Relaxed surfaces of PSi2B (I212121)

Miller indices refer to the conventional cell with roughly a = 5.0 Å, b = 5.0 Å, c = 9.9 Å. A slab's termination, or an adsorbate's site, needn't be the most stable one. Unless it was free, the lattice is the bulk crystal's, which may come from another functional.

A (112) slab (8 B, 8 P and 16 Si atoms), relaxed in r2SCAN with the first 16 atoms held:
32
Lattice="6.073 0 0 0.0128 7.0579 0 0 0 23.2345" pbc="T T F"
Si 5.679 4.6 9.732
P 2.621 2.486 9.758
Si 5.451 0.689 10.042
P 2.443 6.332 10.016
B 3.495 0.879 10.58
Si 0.476 2.643 10.59
Si 3.559 4.407 10.621
B 0.54 6.172 10.631
Si 3.622 1.064 12.604
P 0.577 6.008 12.63
P 0.386 2.796 12.888
Si 3.407 4.211 12.914
Si 1.502 0.871 13.493
B 4.556 2.636 13.503
B 1.451 4.4 13.452
Si 4.505 6.165 13.462
P 4.262 5.992 6.726
P 4.023 2.771 6.927
Si 1.262 1.076 7.276
B 5.093 4.335 7.392
Si 5.111 0.878 7.598
Si 0.964 4.231 7.609
Si 2.271 6.138 7.744
B 2.267 2.683 7.848
P 4.597 2.533 15.469
Si 1.583 4.543 15.5
B 5.504 0.844 15.848
B 2.53 6.273 15.821
P 4.471 6.267 15.756
Si 1.434 0.872 15.903
Si 2.632 2.759 16.625
Si 5.567 4.34 16.655

A (100) slab (10 B, 10 P and 20 Si atoms), relaxed in r2SCAN:
40
Lattice="4.9985 0 0 0 9.885 0 0 0 26.1771" pbc="T T F"
P 4.874 2.063 7.251
Si 3.279 0.41 7.469
Si 1.017 6.57 7.749
Si 4.125 8.245 8.111
B 1.504 1.215 8.201
B 4.042 3.333 8.439
Si 4.763 5.078 9.181
P 2.485 2.531 9.27
Si 0.369 9.872 9.379
P 2.445 7.412 9.527
B 3.717 6.211 10.549
Si 3.815 1.215 10.639
Si 1.199 3.856 10.583
B 1.27 8.592 10.658
P 4.987 7.4 11.602
Si 2.771 4.98 11.841
Si 2.238 0.024 11.875
P 0.005 2.536 12.065
B 1.25 1.35 13.089
B 3.749 3.691 13.089
Si 1.25 6.17 13.089
Si 3.749 8.654 13.089
P 2.494 2.536 14.112
Si 0.261 0.024 14.303
Si 4.727 4.98 14.336
P 2.511 7.4 14.575
Si 3.682 1.215 15.538
B 1.229 8.592 15.519
Si 1.3 3.856 15.594
B 3.78 6.211 15.628
P 0.054 7.412 16.651
Si 2.13 9.872 16.798
P 0.014 2.531 16.908
Si 2.735 5.078 16.996
B 3.456 3.333 17.738
B 0.995 1.215 17.976
Si 3.372 8.245 18.066
Si 1.483 6.57 18.428
Si 4.219 0.41 18.708
P 2.624 2.063 18.926

A (114) slab (12 B, 12 P and 24 Si atoms), relaxed in r2SCAN with the first 16 atoms held:
48
Lattice="7.0579 0 0 3.5068 8.6163 0 0 0 25.0539" pbc="T T F"
Si 2.447 5.159 10.909
B 6.173 2.824 10.982
Si 2.644 2.864 11.04
Si 6.359 4.847 11.127
P 4.556 7.996 11.939
Si 4.403 5.697 12.008
B 7.932 5.737 12.066
P 7.768 7.736 12.121
Si 5.987 2.269 12.933
B 6.162 8.55 13.006
Si 9.691 8.59 13.064
Si 2.841 1.956 13.151
Si 7.943 2.806 14.032
P 8.096 5.106 13.963
B 4.414 2.846 14.09
P 4.25 4.845 14.145
Si 8.862 8.45 6.975
Si 5.818 2.023 7.25
Si 2.857 1.959 7.321
B 3.457 0.135 7.36
P 8.096 5.139 7.816
Si 7.876 2.896 7.905
P 4.229 4.944 8.003
B 4.332 3.021 8.148
Si 6.17 5.663 8.936
Si 5.995 8.007 8.938
B 2.64 5.659 8.954
Si 9.855 7.674 9.019
P 4.566 2.251 9.979
B 4.364 8.608 9.986
Si 7.965 8.565 9.997
P 7.786 1.979 10.079
Si 6.011 8.009 14.919
B 2.666 5.674 15.015
Si 6.153 5.686 15.129
Si 9.931 7.7 15.207
P 4.504 2.226 16.014
Si 7.951 8.559 16.046
B 4.478 8.603 16.086
P 0.839 1.977 16.203
B 6.235 2.821 16.649
Si 2.406 5.059 16.982
Si 6.265 4.67 17.343
Si 2.678 2.737 17.509
B 7.768 5.917 17.584
Si 4.403 5.94 17.685
P 5.063 7.994 17.943
P 7.328 7.683 18.039

A (010) slab (10 B, 10 P and 20 Si atoms), relaxed in r2SCAN:
40
Lattice="4.9829 0 0 0 9.885 0 0 0 26.2162" pbc="T T F"
P 1.817 7.088 7.045
Si 3.486 5.559 7.472
Si 4.477 0.731 7.951
B 0.231 6.382 8.121
Si 2.789 8.825 8.221
B 2.759 3.975 8.406
Si 1.165 4.884 9.108
P 3.484 2.389 9.298
P 4.12 7.467 9.446
Si 1.152 0.005 9.547
B 2.407 1.289 10.564
Si 4.956 3.606 10.594
Si 2.534 6.146 10.579
B 0.082 8.578 10.708
Si 3.718 9.881 11.555
P 1.46 2.442 11.875
P 1.063 7.374 11.912
Si 3.737 4.882 12.093
Si 0 1.185 13.108
B 2.491 3.636 13.108
B 0 6.156 13.108
Si 2.491 8.668 13.108
Si 1.246 4.882 14.123
P 3.523 2.442 14.341
P 3.92 7.374 14.304
Si 1.264 9.881 14.661
B 4.9 8.578 15.508
Si 0.027 3.606 15.622
Si 2.449 6.146 15.637
B 2.576 1.289 15.653
Si 3.831 0.005 16.669
P 0.863 7.467 16.771
P 1.499 2.389 16.919
Si 3.818 4.884 17.108
B 2.224 3.975 17.81
Si 2.194 8.825 17.996
B 4.751 6.382 18.095
Si 0.506 0.731 18.265
Si 1.497 5.559 18.744
P 3.166 7.088 19.171

A (121) slab (10 B, 10 P and 20 Si atoms), relaxed in r2SCAN with the first 16 atoms held:
40
Lattice="6.073 0 0 0.0724 9.3024 0 0 0 24.4468" pbc="T T F"
B 0.599 8.283 10.144
Si 4.717 7.714 10.171
B 5.54 2.35 10.67
P 3.636 1.842 11.05
Si 4.564 5.663 11.218
Si 2.444 4.913 11.732
Si 3.619 8.957 11.775
P 1.474 8.128 11.943
B 2.571 2.968 12.323
Si 0.616 2.399 12.35
B 1.511 6.338 12.849
P 5.681 5.83 13.229
Si 0.463 0.349 13.397
Si 4.488 8.901 13.911
Si 5.591 3.642 13.954
P 3.446 2.813 14.122
Si 0.443 7.379 6.777
P 3.322 0.211 7.514
Si 5.518 0.03 7.676
Si 2.702 3.795 7.805
Si 4.622 6.486 7.82
B 4.352 4.625 8.477
B 3.343 7.792 8.451
P 1.534 7.196 8.836
Si 2.615 1.775 8.99
Si 0.474 0.99 9.518
Si 1.647 4.997 9.503
P 5.58 4.126 9.836
Si 2.737 6.348 14.545
B 4.644 6.98 14.467
B 3.409 1.011 15.059
P 1.523 0.482 15.445
Si 2.682 4.301 15.597
Si 1.305 7.568 15.837
Si 0.616 3.577 16.077
B 0.329 1.672 16.285
P 5.325 6.811 16.362
Si 4.538 1.652 16.631
B 5.38 4.886 16.643
P 3.958 3.83 17.35

A (010) slab (20 B, 20 P and 40 Si atoms), relaxed in r2SCAN:
80
Lattice="9.885 0 0 0 9.9657 0 0 0 26.2162" pbc="T T F"
P 2.124 0.776 6.971
P 7.766 1.712 6.957
Si 9.541 3.107 7.476
Si 0.346 9.349 7.482
Si 4.287 4.43 7.947
Si 5.596 8.029 7.965
B 8.503 0.209 8.073
B 1.381 2.285 8.078
Si 6.068 2.748 8.204
Si 3.82 9.707 8.223
B 8.863 4.649 8.489
B 1.024 7.796 8.484
Si 0.001 6.224 9.054
P 2.588 3.423 9.221
P 7.298 9.048 9.226
Si 9.881 1.246 9.268
Si 4.936 6.221 9.446
P 7.392 4.029 9.523
P 2.493 8.407 9.527
Si 4.949 1.253 9.624
Si 1.275 4.918 10.508
Si 8.611 7.552 10.488
B 6.23 0.018 10.621
B 3.661 2.488 10.606
B 6.232 5.12 10.624
B 3.648 7.318 10.639
Si 1.303 0.016 10.7
Si 8.579 2.46 10.721
Si 4.947 8.665 11.544
Si 4.938 3.792 11.556
P 7.43 6.089 11.849
P 7.38 0.978 11.945
P 2.515 1.502 11.89
P 2.448 6.377 11.904
Si 0.028 3.741 12.092
Si 9.857 8.715 12.089
B 1.291 2.491 13.108
Si 6.108 2.491 13.108
Si 3.754 4.985 13.145
B 8.623 5.023 13.059
B 1.238 7.474 13.108
Si 6.156 7.474 13.108
Si 3.754 9.963 13.072
B 8.623 9.925 13.157
Si 0.028 1.242 14.125
Si 9.857 6.234 14.127
P 2.515 3.481 14.326
P 7.38 4.005 14.271
P 2.448 8.571 14.312
P 7.43 8.86 14.367
Si 4.938 1.191 14.66
Si 4.947 6.284 14.672
Si 8.579 2.523 15.495
Si 1.303 4.966 15.516
B 3.661 2.495 15.61
B 6.23 4.965 15.595
B 3.648 7.631 15.577
B 6.232 9.828 15.593
Si 1.275 0.065 15.708
Si 8.611 7.397 15.728
Si 4.949 3.73 16.592
P 7.392 0.954 16.693
P 2.493 6.541 16.69
Si 4.936 8.727 16.77
Si 9.881 3.737 16.949
P 2.588 1.56 16.996
P 7.298 5.9 16.991
Si 0.001 8.725 17.162
B 8.863 0.334 17.728
B 1.024 7.152 17.732
Si 6.068 2.235 18.012
Si 3.82 5.241 17.994
B 1.381 2.698 18.138
B 8.503 4.774 18.144
Si 4.287 0.553 18.269
Si 5.596 6.92 18.251
Si 9.541 1.876 18.74
Si 0.346 5.6 18.735
P 2.124 4.207 19.245
P 7.766 3.27 19.259
